Relaxed crystal structures

Bi24V2O41 (P222), relaxed in PBE0:
{"group": "P222", "cell": {"a": 10.303, "b": 10.284, "c": 10.359}, "sites": [["Bi", "4u", 0.0303, 0.3185, 0.823], ["Bi", "4u", 0.1768, 0.0297, 0.6772], ["Bi", "4u", 0.1789, 0.3232, 0.4697], ["Bi", "4u", 0.3217, 0.4807, 0.1691], ["Bi", "4u", 0.3376, 0.1666, 0.9803], ["Bi", "4u", 0.4717, 0.1794, 0.3212], ["V", "1a", 0, 0, 0], ["V", "1h", 0.5, 0.5, 0.5], ["O", "1b", 0.5, 0, 0], ["O", "4u", 0.0082, 0.261, 0.3654], ["O", "4u", 0.0943, 0.095, 0.0971], ["O", "4u", 0.1339, 0.4913, 0.7647], ["O", "4u", 0.2025, 0.1996, 0.7964], ["O", "4u", 0.2399, 0.1353, 0.5077], ["O", "4u", 0.27, 0.3692, 0.0035], ["O", "4u", 0.2995, 0.3003, 0.2991], ["O", "4u", 0.3649, 0.0083, 0.2651], ["O", "4u", 0.4043, 0.4028, 0.5935], ["O", "4u", 0.4973, 0.2439, 0.8673]]}
